Relaxed point defects in FeB2 (Pnma)

Each is one defect in a periodic cell, named by the atoms that it adds and removes. Nearby atoms may have rearranged, and its site needn't be the most stable one. Unless it was free, the lattice is the bulk crystal's, which may come from another functional.

One interstitial Fe atom (B64Fe33, charge -2), loosely relaxed in r2SCAN:
97
Lattice="0 9.5509 0 9.5762 0 0 4.7881 4.7754 -7.4282" pbc="T T T"
B 6.408 7.491 -7.079
B 6.412 9.219 -7.079
Fe 4.893 5.975 -6.951
Fe 9.675 5.955 -7.002
B 11.199 7.491 -7.048
B 11.202 9.215 -7.045
Fe 4.899 10.737 -6.952
Fe 9.681 10.761 -7.004
B 6.438 12.269 -7.031
B 6.436 13.997 -7.029
B 11.175 12.26 -6.921
B 11.176 13.997 -6.92
Fe 7.299 5.955 -6.066
B 8.834 7.49 -6.066
B 8.829 9.225 -6.068
Fe 7.298 10.76 -6.072
B 8.798 4.441 -5.978
Fe 12.082 5.983 -6.024
B 4.014 7.493 -5.996
B 4.011 9.216 -5.998
Fe 12.083 10.72 -6.027
B 8.801 12.272 -5.982
B 4.01 4.454 -5.926
B 4.009 12.259 -5.93
Fe 7.06 8.363 -5.32
B 5.575 5.104 -5.174
B 10.358 5.09 -5.2
B 5.58 6.838 -5.201
B 10.368 6.806 -5.206
B 5.577 9.871 -5.21
B 10.368 9.906 -5.211
B 5.573 11.613 -5.179
B 10.355 11.619 -5.202
Fe 7.09 3.582 -5.102
Fe 11.861 3.578 -5.06
Fe 11.903 8.354 -5.143
Fe 9.582 8.356 -4.393
B 8.052 6.81 -4.306
B 8.058 9.901 -4.312
Fe 4.701 3.579 -4.169
Fe 9.483 3.577 -4.171
Fe 4.639 8.349 -4.215
B 3.162 5.108 -4.118
B 7.964 5.103 -4.11
B 3.143 6.838 -4.12
B 3.144 9.871 -4.123
B 3.164 11.6 -4.117
B 7.966 11.611 -4.106
B 6.255 9.289 -3.501
B 6.416 2.708 -3.327
B 11.189 2.708 -3.309
B 11.19 4.448 -3.307
B 6.418 4.45 -3.324
Fe 4.872 5.964 -3.27
B 6.198 7.479 -3.329
B 11.176 7.491 -3.349
B 11.179 9.216 -3.344
Fe 4.875 10.746 -3.275
Fe 9.677 5.988 -3.247
Fe 9.678 10.724 -3.246
Fe 7.828 8.351 -3.147
B 4.021 2.713 -2.268
B 8.795 2.706 -2.265
B 4.018 4.446 -2.268
B 8.798 4.452 -2.262
Fe 2.497 5.972 -2.333
Fe 7.282 5.966 -2.322
B 4.01 7.5 -2.274
B 4.011 9.217 -2.268
Fe 2.495 10.736 -2.333
Fe 7.276 10.736 -2.326
B 8.797 7.347 -1.869
B 8.791 9.359 -1.87
B 5.576 2.046 -1.48
B 10.361 2.06 -1.467
B 5.576 5.112 -1.483
B 10.363 5.097 -1.466
B 5.553 6.84 -1.459
Fe 2.296 3.581 -1.425
Fe 7.079 3.58 -1.409
B 10.405 6.83 -1.421
Fe 2.282 8.357 -1.412
B 5.55 9.872 -1.449
B 10.403 9.879 -1.426
Fe 6.986 8.351 -1.117
Fe 4.706 3.578 -0.506
Fe 9.479 3.577 -0.493
Fe 4.638 8.355 -0.456
B 3.167 0.328 -0.427
B 3.174 2.057 -0.427
B 7.96 2.071 -0.386
B 3.173 5.106 -0.431
B 7.959 5.09 -0.391
B 3.171 6.835 -0.425
B 7.925 0.342 -0.326
B 7.935 6.822 -0.316
Fe 9.516 8.353 -0.335

One interstitial Fe atom (B64Fe33, charge +3, atomic moments summing to 3 μB), loosely relaxed in r2SCAN:
97
Lattice="0 9.5509 0 9.5762 0 0 4.7881 4.7754 -7.4282" pbc="T T T"
B 6.411 7.489 -7.071
B 11.183 7.491 -7.056
B 6.412 9.221 -7.068
B 11.187 9.219 -7.056
Fe 4.882 5.963 -7.005
Fe 9.66 5.956 -7.015
Fe 4.881 10.75 -7.004
Fe 9.659 10.758 -7.016
B 6.41 12.271 -7.041
B 6.412 13.991 -7.038
B 11.088 12.261 -6.925
B 11.089 13.998 -6.921
Fe 7.277 5.967 -6.073
B 8.818 7.483 -6.084
B 8.814 9.23 -6.085
Fe 7.277 10.745 -6.072
B 8.775 4.445 -5.991
Fe 12.072 5.981 -6.027
B 4.031 7.493 -6.002
B 4.029 9.22 -5.997
Fe 12.071 10.725 -6.026
B 8.775 12.266 -5.993
B 4.01 4.459 -5.941
B 4.011 12.253 -5.942
B 5.57 5.095 -5.2
B 10.342 5.087 -5.21
B 5.585 6.827 -5.198
B 10.373 6.812 -5.24
Fe 7.096 8.358 -5.183
Fe 11.926 8.356 -5.151
B 5.585 9.883 -5.199
B 10.37 9.902 -5.243
B 5.57 11.616 -5.196
B 10.342 11.626 -5.213
Fe 7.07 3.581 -5.124
Fe 11.855 3.582 -5.092
Fe 9.588 8.358 -4.417
B 8.005 6.8 -4.267
B 8.006 9.912 -4.267
Fe 4.688 3.579 -4.196
Fe 9.47 3.579 -4.189
Fe 4.714 8.353 -4.204
B 3.166 5.105 -4.128
B 7.952 5.086 -4.137
B 3.163 6.845 -4.127
B 3.163 9.868 -4.13
B 3.167 11.607 -4.125
B 7.953 11.626 -4.134
B 6.361 7.463 -3.39
B 11.175 7.492 -3.365
B 6.365 9.249 -3.396
B 11.177 9.219 -3.361
B 6.393 2.712 -3.337
B 11.184 2.713 -3.326
B 6.396 4.445 -3.335
B 11.185 4.448 -3.325
Fe 4.875 5.972 -3.288
Fe 9.656 5.979 -3.272
Fe 4.876 10.742 -3.287
Fe 9.656 10.737 -3.271
Fe 8.238 8.354 -2.845
Fe 2.496 5.967 -2.352
Fe 2.497 10.743 -2.352
B 4.015 2.713 -2.291
B 8.792 2.715 -2.288
B 4.014 4.448 -2.29
B 8.792 4.446 -2.287
Fe 7.255 5.968 -2.346
B 4.006 7.49 -2.292
B 4.006 9.22 -2.292
Fe 7.254 10.741 -2.345
B 8.833 6.843 -1.59
B 8.833 9.867 -1.591
B 5.562 2.06 -1.495
B 10.383 2.081 -1.507
B 5.562 5.1 -1.497
B 10.383 5.08 -1.508
B 5.506 6.824 -1.467
B 5.506 9.887 -1.467
Fe 2.304 3.582 -1.426
Fe 7.089 3.582 -1.412
B 0.945 6.835 -1.436
Fe 2.289 8.358 -1.433
B 0.943 9.873 -1.449
Fe 6.92 8.356 -1.224
Fe 4.698 3.578 -0.509
Fe 9.49 3.578 -0.497
Fe 4.631 8.353 -0.468
B 3.158 0.33 -0.431
B 3.171 2.066 -0.431
B 7.954 2.085 -0.371
B 3.171 5.096 -0.431
B 7.951 5.08 -0.376
B 3.16 6.832 -0.431
Fe 9.447 8.352 -0.441
B 7.853 0.266 -0.195
B 7.856 6.896 -0.192

One interstitial Fe atom (B64Fe33, charge +1, atomic moments summing to 3 μB), loosely relaxed in r2SCAN:
97
Lattice="0 9.5509 0 9.5762 0 0 4.7881 4.7754 -7.4282" pbc="T T T"
B 6.407 7.487 -7.092
B 6.409 9.223 -7.089
Fe 4.893 5.972 -6.954
Fe 9.671 5.957 -7
B 11.188 7.491 -7.044
B 11.191 9.217 -7.041
Fe 4.892 10.742 -6.954
Fe 9.672 10.759 -7
B 6.442 12.266 -7.035
B 6.443 13.996 -7.033
B 11.155 4.453 -6.914
B 11.154 12.256 -6.918
Fe 7.289 5.959 -6.073
B 8.83 7.487 -6.066
B 8.826 9.224 -6.067
Fe 7.289 10.751 -6.073
B 8.795 4.443 -5.983
Fe 12.077 5.979 -6.023
B 4.008 7.493 -5.996
B 4.007 9.218 -5.996
Fe 12.076 10.728 -6.025
B 8.796 12.27 -5.986
B 4.008 4.454 -5.922
B 4.009 12.258 -5.923
Fe 7.045 8.358 -5.3
B 5.571 5.09 -5.182
B 10.351 5.09 -5.193
B 5.56 6.826 -5.203
B 10.37 6.807 -5.206
B 5.56 9.886 -5.205
B 10.369 9.906 -5.21
B 5.571 11.622 -5.181
B 10.349 11.621 -5.194
Fe 7.086 3.581 -5.105
Fe 11.861 3.582 -5.073
Fe 11.899 8.356 -5.142
Fe 9.58 8.357 -4.385
B 8.03 6.789 -4.334
B 8.029 9.922 -4.333
Fe 4.698 3.579 -4.168
Fe 9.478 3.578 -4.173
Fe 4.649 8.353 -4.215
B 3.163 5.106 -4.115
B 7.959 5.088 -4.107
B 3.143 6.841 -4.12
B 3.143 9.871 -4.122
B 3.165 11.606 -4.114
B 7.959 11.623 -4.103
B 6.276 7.429 -3.533
B 6.283 9.287 -3.548
B 6.406 2.706 -3.315
B 11.182 2.708 -3.311
B 6.408 4.452 -3.313
B 11.183 4.451 -3.309
Fe 4.87 5.971 -3.275
B 11.175 7.494 -3.346
B 11.177 9.216 -3.341
Fe 4.871 10.744 -3.274
Fe 9.654 5.999 -3.242
Fe 9.655 10.715 -3.243
Fe 7.931 8.351 -3.087
B 4.015 2.713 -2.272
B 8.791 2.705 -2.266
B 4.013 4.448 -2.271
B 8.792 4.455 -2.264
Fe 2.492 5.971 -2.337
Fe 7.265 5.999 -2.324
B 4.022 7.493 -2.273
B 4.021 9.219 -2.273
Fe 2.493 10.738 -2.337
Fe 7.265 10.707 -2.324
B 8.818 7.253 -1.805
B 8.816 9.454 -1.809
B 5.575 2.061 -1.485
B 10.368 2.068 -1.471
B 5.575 5.1 -1.488
B 10.368 5.093 -1.472
Fe 2.295 3.583 -1.426
Fe 7.086 3.582 -1.402
B 5.533 6.819 -1.44
B 10.445 6.829 -1.403
Fe 2.299 8.357 -1.416
B 5.532 9.892 -1.441
B 10.445 9.882 -1.409
Fe 7.016 8.358 -1.161
Fe 4.7 3.579 -0.502
Fe 9.475 3.579 -0.493
Fe 4.669 8.354 -0.461
B 3.178 0.329 -0.431
B 3.177 2.061 -0.434
B 7.96 2.087 -0.37
B 3.176 5.102 -0.435
B 7.957 5.077 -0.374
B 3.18 6.833 -0.429
B 7.925 0.34 -0.289
B 7.927 6.824 -0.284
Fe 9.515 8.356 -0.33

One interstitial Fe atom (B64Fe33, charge +5, atomic moments summing to 1 μB), loosely relaxed in r2SCAN:
97
Lattice="0 9.5509 0 9.5762 0 0 4.7881 4.7754 -7.4282" pbc="T T T"
B 6.409 7.488 -7.076
B 11.182 7.491 -7.057
B 6.41 9.222 -7.071
B 11.183 9.221 -7.054
Fe 4.879 5.961 -7.008
Fe 9.663 5.958 -7.014
Fe 4.88 10.755 -7.009
Fe 9.663 10.756 -7.014
B 6.414 12.272 -7.038
B 6.413 13.993 -7.039
B 11.09 4.451 -6.905
B 11.087 12.261 -6.905
Fe 7.277 5.967 -6.075
B 8.824 7.484 -6.084
B 8.822 9.23 -6.081
Fe 7.278 10.744 -6.071
B 8.777 4.448 -5.992
Fe 12.073 5.983 -6.021
B 4.029 7.492 -6.002
B 4.029 9.222 -5.997
Fe 12.072 10.723 -6.018
B 8.775 12.263 -5.991
B 4.008 4.46 -5.937
B 4.01 12.252 -5.935
B 5.57 5.09 -5.205
B 10.346 5.088 -5.21
B 5.58 6.823 -5.205
B 10.381 6.822 -5.247
Fe 7.099 8.357 -5.188
Fe 11.919 8.358 -5.153
B 5.582 9.887 -5.204
B 10.376 9.898 -5.241
B 5.572 11.621 -5.197
B 10.345 11.628 -5.209
Fe 7.073 3.58 -5.122
Fe 11.854 3.584 -5.087
Fe 9.598 8.357 -4.404
B 8.008 6.793 -4.299
B 8.013 9.912 -4.284
Fe 4.689 3.579 -4.195
Fe 9.469 3.588 -4.183
Fe 4.71 8.354 -4.212
B 3.167 5.105 -4.125
B 7.953 5.082 -4.148
B 3.163 6.846 -4.126
B 3.164 9.868 -4.129
B 3.168 11.608 -4.121
B 7.957 11.627 -4.139
B 6.346 7.45 -3.438
B 11.187 7.496 -3.357
B 11.187 9.219 -3.357
B 6.355 9.257 -3.444
B 6.391 2.707 -3.334
B 11.185 2.711 -3.324
B 6.391 4.448 -3.333
B 11.187 4.451 -3.324
Fe 4.874 5.972 -3.289
Fe 9.63 6.004 -3.265
Fe 4.877 10.74 -3.289
Fe 9.649 10.73 -3.27
Fe 8.17 8.336 -2.854
Fe 2.493 5.967 -2.35
Fe 7.263 5.99 -2.352
Fe 2.497 10.743 -2.351
Fe 7.256 10.712 -2.352
B 4.012 2.712 -2.291
B 8.792 2.712 -2.289
B 4.011 4.448 -2.292
B 8.794 4.44 -2.288
B 4.01 7.491 -2.294
B 4.01 9.222 -2.292
B 8.841 6.826 -1.568
B 8.835 9.865 -1.594
B 5.564 2.064 -1.503
B 10.388 2.082 -1.504
B 5.56 5.098 -1.505
B 10.388 5.08 -1.5
B 5.496 6.819 -1.456
B 5.498 9.892 -1.457
Fe 2.302 3.585 -1.427
Fe 7.094 3.585 -1.417
B 0.96 6.835 -1.421
Fe 2.295 8.357 -1.426
B 0.952 9.875 -1.439
Fe 6.931 8.354 -1.197
Fe 4.701 3.579 -0.509
Fe 9.486 3.577 -0.499
Fe 4.635 8.354 -0.463
Fe 9.441 8.351 -0.462
B 3.162 0.332 -0.435
B 3.173 2.068 -0.436
B 7.955 2.091 -0.36
B 3.173 5.094 -0.433
B 7.953 5.073 -0.359
B 3.163 6.831 -0.432
B 7.852 0.268 -0.191
B 7.847 6.893 -0.181

One interstitial Fe atom (B64Fe33, charge -1, atomic moments summing to 1 μB), loosely relaxed in r2SCAN:
97
Lattice="0 9.5509 0 9.5762 0 0 4.7881 4.7754 -7.4282" pbc="T T T"
B 6.407 7.488 -7.084
B 6.412 9.221 -7.081
Fe 4.895 5.972 -6.953
Fe 9.673 5.957 -7.001
B 11.197 7.491 -7.045
B 11.2 9.216 -7.042
Fe 4.897 10.738 -6.952
Fe 9.678 10.758 -7.005
B 6.441 12.268 -7.033
B 6.439 13.998 -7.031
B 11.176 4.449 -6.92
B 11.175 12.258 -6.918
Fe 7.293 5.958 -6.065
B 8.833 7.489 -6.063
B 8.827 9.227 -6.063
Fe 7.294 10.759 -6.07
B 8.799 4.442 -5.977
Fe 12.081 5.979 -6.023
B 4.01 7.491 -5.997
B 4.006 9.216 -5.999
Fe 12.082 10.723 -6.024
B 8.8 12.27 -5.981
B 4.011 4.453 -5.927
B 4.01 12.259 -5.93
Fe 7.048 8.359 -5.316
B 5.574 5.101 -5.173
B 10.358 5.089 -5.199
B 5.574 6.832 -5.199
B 10.371 6.808 -5.205
B 5.568 9.874 -5.21
B 10.371 9.905 -5.211
B 5.572 11.616 -5.179
B 10.356 11.621 -5.202
Fe 7.091 3.581 -5.103
Fe 11.864 3.579 -5.065
Fe 11.898 8.355 -5.143
Fe 9.583 8.357 -4.391
B 8.062 6.815 -4.318
B 8.066 9.894 -4.318
Fe 4.703 3.578 -4.168
Fe 9.482 3.578 -4.174
Fe 4.642 8.347 -4.215
B 3.161 5.106 -4.117
B 7.963 5.104 -4.112
B 3.141 6.838 -4.121
B 3.142 9.871 -4.123
B 3.166 11.603 -4.114
B 7.967 11.609 -4.111
B 6.26 9.296 -3.531
B 6.418 2.706 -3.321
B 11.187 2.708 -3.31
B 11.188 4.448 -3.308
B 6.419 4.453 -3.319
Fe 4.867 5.966 -3.272
B 6.196 7.478 -3.344
B 11.176 7.492 -3.348
B 11.179 9.217 -3.342
Fe 4.871 10.745 -3.273
Fe 9.673 5.987 -3.246
Fe 9.674 10.727 -3.247
Fe 7.832 8.351 -3.127
B 4.02 2.714 -2.268
B 8.795 2.707 -2.264
B 4.017 4.446 -2.268
B 8.797 4.452 -2.263
Fe 2.495 5.971 -2.333
Fe 7.277 5.984 -2.32
B 4.009 7.496 -2.276
B 4.012 9.22 -2.267
Fe 2.497 10.737 -2.332
Fe 7.272 10.719 -2.326
B 8.808 7.337 -1.867
B 8.802 9.37 -1.868
B 5.578 2.051 -1.482
B 10.364 2.062 -1.466
B 5.576 5.108 -1.486
B 10.364 5.096 -1.467
B 5.542 6.837 -1.457
Fe 2.296 3.582 -1.424
Fe 7.085 3.58 -1.404
B 10.412 6.83 -1.418
Fe 2.289 8.357 -1.415
B 5.539 9.877 -1.444
B 10.41 9.88 -1.423
Fe 6.988 8.348 -1.125
Fe 4.705 3.578 -0.502
Fe 9.476 3.576 -0.49
Fe 4.648 8.353 -0.454
B 3.172 0.329 -0.427
B 3.175 2.058 -0.429
B 7.959 2.07 -0.385
B 3.175 5.104 -0.432
B 7.957 5.09 -0.389
B 3.174 6.834 -0.426
B 7.926 0.337 -0.324
B 7.935 6.825 -0.312
Fe 9.522 8.354 -0.336

One interstitial B atom (B65Fe32, charge +1), loosely relaxed in r2SCAN:
97
Lattice="0 9.5509 0 9.5762 0 0 4.7881 4.7754 -7.4282" pbc="T T T"
B 6.406 7.483 -7.053
B 6.406 9.221 -7.05
Fe 4.879 5.968 -6.975
Fe 9.675 5.963 -6.973
B 11.191 7.475 -7.047
B 11.203 9.201 -7.026
Fe 4.875 10.741 -6.981
Fe 9.673 10.742 -6.955
B 6.397 12.258 -7.041
B 11.192 12.271 -6.971
B 6.4 13.986 -7.032
B 11.194 14.002 -7.015
Fe 7.302 5.951 -6.064
Fe 7.291 10.739 -6.051
B 4.008 4.441 -5.981
B 8.795 4.436 -5.973
Fe 12.069 5.967 -6.038
B 3.993 7.49 -6.007
B 8.806 7.484 -5.986
B 3.995 9.222 -6.002
B 8.806 9.213 -5.978
Fe 12.068 10.725 -6.035
B 4.01 12.261 -5.979
B 8.784 12.256 -5.962
B 5.568 5.091 -5.202
B 10.35 5.092 -5.18
B 5.564 6.834 -5.236
B 10.349 6.823 -5.18
B 5.564 9.878 -5.2
B 10.351 9.873 -5.169
B 5.562 11.605 -5.182
B 10.349 11.603 -5.167
Fe 7.068 3.573 -5.117
Fe 11.87 3.574 -5.112
Fe 7.077 8.368 -5.15
Fe 11.862 8.351 -5.115
Fe 4.689 3.582 -4.191
Fe 9.477 3.57 -4.177
B 8.028 6.814 -4.17
Fe 9.48 8.346 -4.185
Fe 4.639 8.357 -4.199
B 3.171 5.086 -4.115
B 7.968 5.084 -4.141
B 3.128 6.81 -4.146
B 3.136 9.889 -4.133
B 7.965 9.874 -4.137
B 3.166 11.616 -4.111
B 7.947 11.602 -4.122
B 6.445 7.353 -3.618
B 6.413 9.222 -3.409
B 6.398 2.701 -3.334
B 11.186 2.709 -3.322
B 6.413 4.437 -3.331
B 11.19 4.437 -3.325
Fe 4.899 6.013 -3.268
Fe 9.674 5.963 -3.259
B 11.174 7.493 -3.318
B 11.175 9.226 -3.326
Fe 4.868 10.736 -3.269
Fe 9.663 10.739 -3.26
Fe 7.304 5.949 -2.354
B 3.749 7.5 -2.382
B 5.392 7.937 -2.373
B 4.004 2.721 -2.274
B 8.788 2.704 -2.266
B 8.792 4.437 -2.266
B 4.008 4.456 -2.265
Fe 2.484 5.955 -2.328
B 8.799 7.483 -2.262
B 8.788 9.215 -2.261
Fe 2.485 10.743 -2.332
Fe 7.276 10.729 -2.344
B 3.956 9.245 -2.216
B 5.562 2.064 -1.483
B 10.347 2.056 -1.468
B 5.574 5.074 -1.493
B 10.344 5.092 -1.465
B 10.33 6.824 -1.459
B 10.335 9.875 -1.47
Fe 2.29 3.582 -1.402
Fe 7.07 3.569 -1.404
Fe 2.255 8.353 -1.406
Fe 7.082 8.364 -1.365
B 5.575 9.901 -1.42
B 5.801 6.729 -1.159
Fe 4.689 3.573 -0.474
Fe 9.476 3.571 -0.476
Fe 9.472 8.349 -0.465
B 3.159 0.317 -0.405
B 7.954 0.33 -0.402
B 3.166 2.055 -0.413
B 7.954 2.051 -0.414
B 3.167 5.099 -0.414
B 7.959 5.084 -0.407
B 3.163 6.833 -0.39
B 7.953 6.815 -0.416
Fe 4.679 8.344 -0.438

Fe in place of one B atom (B63Fe33, charge +1, atomic moments summing to 4 μB), loosely relaxed in r2SCAN:
96
Lattice="0 9.5509 0 9.5762 0 0 4.7881 4.7754 -7.4282" pbc="T T T"
Fe 4.852 6.006 -7.076
B 6.449 7.505 -7.111
B 6.409 9.254 -7.065
B 6.453 14.006 -7.062
Fe 9.692 5.967 -6.97
B 11.194 7.489 -7.028
B 11.197 9.22 -7.033
Fe 4.876 10.746 -6.971
Fe 9.67 10.739 -6.965
B 6.413 12.257 -7.027
B 11.191 12.251 -7.035
B 11.191 13.984 -7.025
B 13.424 4.406 -6.057
Fe 7.363 6.02 -6.071
B 8.825 4.444 -5.966
Fe 12.061 5.963 -6.033
B 3.939 7.508 -6.02
B 8.843 7.504 -5.964
B 3.994 9.237 -5.967
B 8.806 9.226 -5.966
Fe 7.284 10.735 -6.041
Fe 12.062 10.731 -6.037
B 8.815 12.262 -5.976
B 4.001 12.241 -5.939
B 5.615 7.136 -5.537
Fe 5.562 5.131 -5.158
B 10.35 5.099 -5.16
B 10.356 6.827 -5.159
B 5.566 9.872 -5.177
B 10.354 9.871 -5.171
B 5.56 11.595 -5.169
B 10.345 11.6 -5.172
Fe 7.12 3.526 -5.101
Fe 11.844 3.562 -5.103
Fe 11.872 8.345 -5.103
Fe 7.104 8.378 -5.112
Fe 9.484 3.572 -4.171
B 3.206 5.095 -4.156
Fe 4.71 8.329 -4.192
Fe 9.491 8.352 -4.171
Fe 4.627 3.466 -4.098
B 7.936 5.103 -4.133
B 3.175 6.832 -4.088
B 7.957 6.838 -4.117
B 3.165 9.853 -4.114
B 7.959 9.874 -4.108
B 3.133 11.571 -4.115
B 7.96 11.594 -4.094
B 6.399 2.675 -3.307
B 11.186 2.711 -3.305
B 6.403 4.405 -3.264
B 11.208 4.449 -3.33
Fe 9.665 5.969 -3.255
B 6.418 7.494 -3.289
B 11.195 7.477 -3.314
B 6.407 9.218 -3.313
B 11.196 9.209 -3.309
Fe 9.669 10.736 -3.262
Fe 4.859 5.927 -3.177
Fe 4.875 10.706 -3.249
B 8.795 2.713 -2.269
B 8.791 4.446 -2.264
Fe 2.485 5.961 -2.319
Fe 7.278 5.96 -2.327
B 4.018 7.483 -2.254
B 8.793 7.486 -2.254
B 8.795 9.215 -2.259
Fe 2.49 10.731 -2.329
Fe 7.279 10.728 -2.323
B 4.001 2.681 -2.219
B 3.995 4.429 -2.193
B 4.011 9.209 -2.243
B 5.569 2.044 -1.454
B 10.35 2.069 -1.496
B 10.344 5.11 -1.468
B 10.352 6.838 -1.46
B 5.565 9.866 -1.459
B 10.352 9.872 -1.494
Fe 2.287 3.588 -1.402
Fe 7.077 3.579 -1.395
B 5.57 5.094 -1.423
B 5.563 6.83 -1.442
Fe 7.082 8.347 -1.394
Fe 2.292 8.351 -1.388
Fe 9.474 3.6 -0.48
Fe 4.697 8.349 -0.455
Fe 9.484 8.364 -0.45
B 3.196 0.327 -0.419
B 7.934 0.326 -0.416
B 3.203 2.058 -0.439
B 7.926 2.062 -0.415
Fe 4.698 3.568 -0.444
B 3.176 5.105 -0.406
B 7.951 5.098 -0.405
B 3.171 6.832 -0.394
B 7.951 6.829 -0.403

Fe in place of one B atom (B63Fe33, charge +3, atomic moments summing to 2 μB), loosely relaxed in r2SCAN:
96
Lattice="0 9.5509 0 9.5762 0 0 4.7881 4.7754 -7.4282" pbc="T T T"
Fe 4.877 6.065 -7.121
B 6.419 12.241 -7.054
B 6.469 14.007 -7.081
Fe 9.697 5.962 -6.952
B 6.422 7.524 -7.047
B 11.2 7.492 -7.011
B 11.203 9.222 -7.02
B 6.407 9.253 -7.038
Fe 9.673 10.739 -6.964
Fe 4.879 10.767 -6.968
B 11.184 12.235 -7.039
B 11.191 13.98 -6.996
B 13.105 4.316 -6.453
B 8.82 4.443 -5.963
Fe 7.298 5.973 -6.042
Fe 12.109 5.971 -6.022
B 4.005 7.529 -6.007
B 8.816 7.489 -5.958
B 4.007 9.246 -5.965
B 8.807 9.222 -5.961
Fe 12.068 10.736 -6.035
Fe 7.286 10.75 -6.034
B 8.813 12.259 -5.967
B 4.024 12.264 -5.894
Fe 5.268 4.954 -5.356
B 5.606 6.968 -5.302
B 10.354 5.104 -5.154
B 10.368 6.836 -5.159
B 5.567 9.876 -5.17
B 10.364 9.869 -5.174
B 5.556 11.595 -5.158
B 10.355 11.603 -5.172
Fe 7.091 3.562 -5.092
Fe 11.863 3.572 -5.101
Fe 11.884 8.342 -5.095
Fe 7.092 8.366 -5.11
Fe 9.484 3.577 -4.175
Fe 4.704 8.343 -4.175
Fe 9.491 8.353 -4.172
B 3.202 5.065 -4.06
B 7.96 5.098 -4.112
B 3.175 6.84 -4.071
B 7.966 6.839 -4.119
B 3.173 9.861 -4.108
B 7.963 9.873 -4.119
B 3.154 11.585 -4.098
B 7.965 11.602 -4.114
Fe 4.667 3.436 -4.017
B 6.419 2.692 -3.263
B 11.189 2.709 -3.289
B 6.424 4.44 -3.303
B 11.2 4.448 -3.313
Fe 9.676 5.972 -3.257
B 6.418 7.488 -3.308
B 11.195 7.482 -3.311
B 6.406 9.226 -3.326
B 11.203 9.217 -3.309
Fe 9.675 10.746 -3.273
Fe 4.889 5.937 -3.244
Fe 4.884 10.707 -3.231
B 8.798 2.727 -2.281
B 8.797 4.457 -2.264
Fe 2.497 5.963 -2.314
Fe 7.284 5.966 -2.327
B 8.798 7.488 -2.26
B 8.796 9.218 -2.29
Fe 2.502 10.734 -2.314
Fe 7.287 10.728 -2.325
B 4 2.674 -2.181
B 4.001 4.437 -2.179
B 4.025 7.477 -2.247
B 4.019 9.211 -2.238
B 10.363 2.093 -1.524
B 10.352 5.112 -1.466
B 5.575 6.828 -1.452
B 10.361 6.842 -1.459
B 10.365 9.883 -1.524
B 5.578 2.051 -1.441
Fe 2.293 3.585 -1.384
Fe 7.084 3.588 -1.392
B 5.581 5.095 -1.439
Fe 7.092 8.348 -1.396
Fe 2.301 8.353 -1.388
B 5.574 9.868 -1.447
B 7.98 0.392 -0.537
Fe 9.481 3.611 -0.479
Fe 9.498 8.385 -0.455
B 3.204 0.327 -0.404
B 3.191 2.064 -0.396
B 7.94 2.111 -0.404
Fe 4.703 3.57 -0.435
B 3.178 5.102 -0.398
B 7.958 5.096 -0.396
B 3.186 6.834 -0.396
B 7.949 6.812 -0.424
Fe 4.706 8.348 -0.45

Fe in place of one B atom (B63Fe33, charge -1, atomic moments summing to 4 μB), loosely relaxed in r2SCAN:
96
Lattice="0 9.5509 0 9.5762 0 0 4.7881 4.7754 -7.4282" pbc="T T T"
Fe 4.854 6.068 -7.11
B 6.413 7.505 -7.057
B 6.456 14.011 -7.055
Fe 9.689 5.965 -6.968
B 11.197 7.494 -7.035
B 6.408 9.238 -7.043
B 11.203 9.222 -7.033
Fe 9.673 10.74 -6.967
Fe 4.876 10.766 -6.971
B 6.42 12.262 -7.026
B 11.197 12.255 -7.038
B 11.2 13.987 -7.023
B 13.356 4.424 -6.196
Fe 7.339 6.003 -6.065
B 8.815 4.444 -5.964
Fe 12.061 5.981 -6.039
B 3.995 7.519 -6.003
B 8.82 7.496 -5.971
B 4.006 9.24 -5.972
B 8.806 9.222 -5.967
Fe 7.287 10.732 -6.041
Fe 12.065 10.735 -6.039
B 8.821 12.262 -5.975
B 4.036 12.274 -5.911
B 5.603 6.968 -5.311
Fe 5.385 4.984 -5.243
B 10.351 5.103 -5.165
B 10.354 6.831 -5.167
B 5.564 9.876 -5.179
B 10.357 9.873 -5.176
B 5.567 11.596 -5.164
B 10.352 11.602 -5.173
Fe 7.141 3.517 -5.097
Fe 11.856 3.569 -5.112
Fe 7.096 8.371 -5.114
Fe 11.873 8.35 -5.105
Fe 9.495 3.574 -4.173
Fe 4.698 8.351 -4.186
Fe 9.489 8.353 -4.174
B 3.233 5.087 -4.138
B 7.935 5.096 -4.131
B 3.173 6.831 -4.097
B 7.952 6.827 -4.13
B 3.165 9.863 -4.117
B 7.955 9.87 -4.111
B 3.147 11.58 -4.104
B 7.961 11.59 -4.095
Fe 4.652 3.401 -4.024
B 6.413 2.685 -3.29
B 11.193 2.714 -3.3
B 6.41 4.421 -3.32
B 11.221 4.45 -3.333
Fe 9.668 5.974 -3.26
B 6.412 7.489 -3.323
B 11.197 7.481 -3.316
B 6.409 9.215 -3.313
B 11.2 9.212 -3.313
Fe 9.67 10.741 -3.268
Fe 4.877 5.97 -3.211
Fe 4.879 10.684 -3.234
B 8.8 2.724 -2.27
B 8.796 4.455 -2.265
Fe 2.488 5.964 -2.319
Fe 7.28 5.964 -2.329
B 8.797 7.487 -2.257
B 8.8 9.216 -2.27
Fe 2.491 10.731 -2.328
Fe 7.285 10.727 -2.324
B 4.002 2.681 -2.199
B 4.007 4.415 -2.225
B 4.012 7.487 -2.244
B 4.011 9.208 -2.234
B 10.357 2.082 -1.496
B 10.349 5.116 -1.469
B 10.353 6.84 -1.46
B 5.566 9.864 -1.456
B 10.347 9.893 -1.492
B 5.571 2.043 -1.449
Fe 2.286 3.588 -1.387
Fe 7.079 3.585 -1.395
B 5.557 5.1 -1.443
B 5.563 6.831 -1.445
Fe 2.293 8.352 -1.387
Fe 7.082 8.35 -1.398
Fe 9.474 3.621 -0.483
Fe 9.488 8.375 -0.463
B 3.184 0.332 -0.41
B 7.953 0.346 -0.43
B 3.18 2.066 -0.413
B 7.931 2.076 -0.423
Fe 4.699 3.573 -0.442
B 3.171 5.102 -0.407
B 7.952 5.106 -0.408
B 3.173 6.827 -0.4
B 7.95 6.828 -0.412
Fe 4.7 8.346 -0.45
